Relaxed structures: amorphous Al82Ti18 oxide

A learned potential made each cell by melting and quenching, and DFT then relaxed it at 0 K.

A cell of the glass, with its volume free (Al32O62Ti7), relaxed in r2SCAN+rVV10:
101
Lattice="10.2284 0 0 0 10.2284 0 0 0 10.2284" pbc="T T T"
O 5.52 4.766 0.061
Al 8.079 7.68 0.26
O 8.445 9.378 0.335
O 3.93 2.301 0.413
O 4.584 7.633 0.378
Al 0.554 1.368 0.595
Al 2.456 3.6 0.639
O 1.848 7.345 0.554
O 8.953 1.668 0.791
O 9.373 6.678 0.872
Al 3.146 8.502 0.998
O 8.051 4.192 1.074
O 1.092 4.764 1.237
Al 5.322 6.202 1.172
O 6.962 6.734 1.169
O 6.438 1.704 1.313
Al 0.74 6.494 1.778
O 1.559 2.409 1.881
Ti 4.919 2.799 1.955
O 3.567 4.132 2.018
O 0.842 0.198 2.079
Ti 7.882 2.551 2.075
Al 8.251 5.81 2.063
Al 0.508 3.745 2.594
O 3.156 9.236 2.612
O 6.173 4.045 2.802
O 4.78 6.346 2.842
Al 2.325 1.009 2.878
O 0.262 7.775 2.943
O 4.12 1.513 2.958
O 9.657 5.277 3.064
O 2.064 6.364 3.134
Al 10.16 9.433 3.194
O 9.283 2.772 3.328
Al 3.378 5.292 3.313
O 7.457 6.625 3.626
O 8.503 9.538 3.667
O 7.01 1.885 3.911
Al 4.115 8.848 4.049
O 5.812 9.197 3.953
O 1.389 4.078 4.156
Ti 6.004 5.4 4.288
Al 1.544 7.611 4.307
Ti 7.382 8.377 4.393
O 1.777 1.51 4.499
Ti 5.375 1.192 4.686
Al 0.105 5.252 4.683
O 0.948 9.252 4.721
Al 8.104 2.947 4.828
O 4.193 4.831 4.777
O 3.25 7.686 5.093
O 3.809 10.21 5.135
O 7.233 4.472 5.24
O 4.472 2.488 5.422
Al 0.985 2.817 5.425
O 9.634 3.879 5.604
O 0.768 6.596 5.585
Al 1.477 0.289 5.756
O 5.74 6.65 5.843
O 7.699 8.263 6.194
O 0.11 1.362 6.299
Al 3.76 3.897 6.281
O 5.969 0.706 6.361
O 7.714 2.55 6.608
O 2.019 3.376 6.785
O 8.823 6.079 6.799
Ti 3.991 7.155 6.811
Al 4.208 0.101 6.885
Al 8.434 4.313 7.046
O 3.434 5.493 7.159
Ti 7.097 6.853 7.233
O 2.366 10.13 7.2
Al 0.141 6.797 7.251
Al 9.071 1.745 7.456
Al 5.97 2.172 7.526
O 5.072 3.738 7.54
O 4.784 8.8 7.548
O 4.413 1.343 8.117
O 9.581 3.316 8.097
O 0.095 8.337 8.118
O 2.556 7.63 8.216
Al 1.059 3.741 8.311
O 7.36 4.977 8.301
O 5.282 6.622 8.323
O 8.373 0.504 8.424
O 0.798 5.558 8.367
Al 4.601 4.987 8.693
Al 1.852 9.283 8.657
O 7.315 7.856 8.872
O 6.838 2.386 9.146
Al 5.508 8.348 9.146
Al 9.399 9.5 9.059
Al 2.074 6.329 9.326
O 0.64 0.102 9.53
O 3.038 4.874 9.611
O 1.373 2.698 9.692
Al 4.337 0.829 9.759
Al 7.088 4.057 9.764
O 5.831 10.035 9.84
O 3.106 9.767 9.969
Al 7.395 0.804 10.06

A cell of the glass, with its volume free (Al32O62Ti7), relaxed in r2SCAN+rVV10:
101
Lattice="10.3516 0 0 0 10.3516 0 0 0 10.3516" pbc="T T T"
Al 2.641 1.609 0.118
O 4.774 4.673 0.261
Al 4.08 6.259 0.295
O 2.473 3.339 0.451
O 5.702 6.88 0.478
O 1.699 8.554 0.738
Al 3.254 9.345 0.657
Al 9.233 5.297 0.987
O 9.879 6.947 0.974
O 7.418 1.254 1.075
O 10.259 1.315 1.077
O 7.46 8.847 1.316
Al 8.658 10.232 1.282
O 2.654 0.554 1.536
Al 1.923 4.651 1.596
O 7.564 5.411 1.617
O 3.027 6.214 1.677
O 0.063 4.204 1.768
O 4.099 8.752 2.206
O 9.951 9.482 2.331
Al 1.042 0.214 2.41
Al 10.04 2.595 2.357
Al 10.019 7.732 2.569
O 6.054 3.498 2.665
Ti 6.702 1.832 2.833
O 2.539 3.79 3.035
Al 6.432 5.353 3.043
Al 7.151 8.466 3.019
O 4.801 1.386 3.055
O 8.482 2.677 3.118
Al 4.11 7.026 3.063
O 0.716 6.492 3.239
Al 3.784 10.244 3.18
O 5.981 7.21 3.279
O 0.727 1.663 3.45
Ti 4.196 3.417 3.539
O 4.678 5.265 3.457
O 7.354 10.195 3.455
O 2.074 9.752 3.566
O 8.595 7.577 3.688
O 7.562 5.006 4.412
O 2.979 7.3 4.415
O 7.024 2.007 4.917
Al 8.152 3.381 4.914
Ti 1.303 6.571 4.906
O 4.157 9.696 4.87
Al 8.499 6.404 5.039
Al 7.787 0.433 5.073
Al 2.465 8.977 5.126
Al 0.545 1.618 5.214
O 4.183 3.175 5.307
O 9.5 0.454 5.438
O 9.841 3.111 5.381
O 0.695 8.234 5.399
O 9.999 5.735 5.653
O 1.616 0.103 5.939
O 2.033 5.076 5.998
O 6.768 9.821 6.086
Al 0.499 4.22 6.316
O 7.302 6.883 6.256
Al 5.035 9.935 6.319
Al 10.336 9.557 6.425
O 1.592 2.457 6.512
Al 3.499 4.229 6.487
O 4.708 5.574 6.625
O 2.809 8.149 6.803
O 7.763 4.113 6.884
Al 6.52 5.418 6.897
O 8.913 8.809 7.118
Al 7.156 8.423 7.193
O 4.046 0.627 7.336
O 5.294 8.448 7.392
Ti 2.091 0.929 7.591
Ti 3.988 7.171 7.561
O 0.395 0.099 7.998
O 0.187 4.164 8.049
O 3.299 3.823 8.264
Al 8.801 3.832 8.345
O 6.268 5.844 8.569
O 6.404 0.507 8.766
O 0.204 7.605 8.757
Al 9.154 8.629 8.856
Al 4.676 0.319 9.029
O 8.81 2.172 9.018
O 7.45 8.164 8.988
O 1.323 2.033 9.178
Al 1.622 3.859 9.186
O 3.221 6.929 9.263
O 2.775 0.06 9.392
O 6.402 3.318 9.415
Al 10.148 1.062 9.471
Al 4.587 3.393 9.49
Al 7.186 1.729 9.672
O 8.543 4.864 9.758
O 4.365 1.782 10.018
O 9.206 9.974 9.963
Ti 1.161 7.151 10.128
O 4.834 9.284 10.143
Ti 6.63 5.198 10.179
O 1.308 5.298 10.219
Al 6.364 8.435 10.35

A cell of the glass, with its volume free (Al32O62Ti7), relaxed in r2SCAN+rVV10:
101
Lattice="10.2368 0 0 0 10.2368 0 0 0 10.2368" pbc="T T T"
Al 9.58 7.776 0.007
O 1.05 4.419 0.098
O 5.418 1.293 0.238
O 4.216 7.022 0.413
O 0.354 0.17 0.486
Al 4.76 5.323 0.482
Al 2.499 3.654 0.678
O 2.481 1.897 0.803
Al 1.449 6.19 0.878
O 8.289 4.571 1.136
O 8.584 8.737 1.136
O 9.954 6.464 1.236
Al 9.072 0.279 1.564
O 2.767 5.105 1.632
Ti 3.942 8.187 1.798
O 5.485 9.243 1.754
Al 1.275 0.95 1.898
Al 6.062 0.977 1.946
O 9.837 1.982 1.995
O 5.294 4.577 1.971
Al 8.561 3.156 2.147
O 2.82 9.818 2.068
O 7.114 6.808 2.206
O 1.988 7.256 2.328
Al 7.155 8.682 2.303
O 7.547 0.198 2.486
O 6.917 2.569 2.462
Ti 8.746 6.013 2.618
O 4.675 1.618 2.843
O 0.237 9.99 2.905
O 4.418 7.016 3.131
Al 0.92 8.361 3.177
Ti 5.397 3.413 3.276
Al 3.495 0.505 3.472
O 8.841 4.294 3.497
O 1.998 1.513 3.589
O 1.207 4.347 3.647
Ti 2.506 5.578 3.603
O 9.733 7.421 3.58
Ti 6.021 6.532 3.947
O 3.766 4.304 4.095
O 6.744 8.419 4.075
O 6.233 4.662 4.452
O 7.954 6.324 4.55
Al 1.347 2.893 4.608
O 4.164 9.559 4.558
O 1.658 8.848 4.672
Al 0.675 0.194 4.811
O 0.028 1.867 5.209
Ti 8.039 4.519 5.204
Al 8.86 7.784 5.175
O 2.306 6.203 5.293
O 9.413 9.536 5.28
O 4.951 2.504 5.359
Al 5.647 8.985 5.454
O 5.401 7.026 5.643
O 6.569 0.294 5.813
O 7.719 2.75 5.82
Al 3.877 3.801 5.785
Al 2.938 9.167 5.933
O 2.073 0.486 6.09
O 2.31 3.103 6.126
O 9.619 4.269 6.173
Al 6.252 1.93 6.292
Al 8.154 10.041 6.324
O 9.852 6.976 6.403
Al 9.376 2.513 6.619
O 7.649 8.364 6.625
Al 1.338 6.664 6.664
O 7.461 5.472 6.887
O 4.501 9.177 6.907
Al 5.808 6.047 7.081
O 4.685 4.617 7.16
O 2.209 8.068 7.305
Al 2.097 1.683 7.381
Al 9.211 5.62 7.42
O 8.735 1.007 7.459
O 0.842 5.503 7.905
O 0.521 2.465 8.008
O 6.168 2.242 8.072
O 3.552 1.983 8.423
O 5.87 7.272 8.36
Al 7.555 8.138 8.395
O 1.406 0.204 8.488
Al 4.97 8.791 8.531
Al 4.927 3.492 8.601
O 8.926 4.242 8.674
Al 0.433 4.057 8.782
O 9.231 8.988 8.831
O 6.532 9.608 8.848
Al 2.014 8.824 8.889
Ti 9.861 0.482 9.041
O 8.411 6.704 9.196
Al 6.773 1.068 9.29
O 6.089 4.76 9.517
O 3.618 9.474 9.524
O 3.805 4.08 9.84
Al 7.809 5.03 9.776
O 1.195 7.646 9.935
Al 3.679 1.035 9.955
O 8.312 1.142 10.141
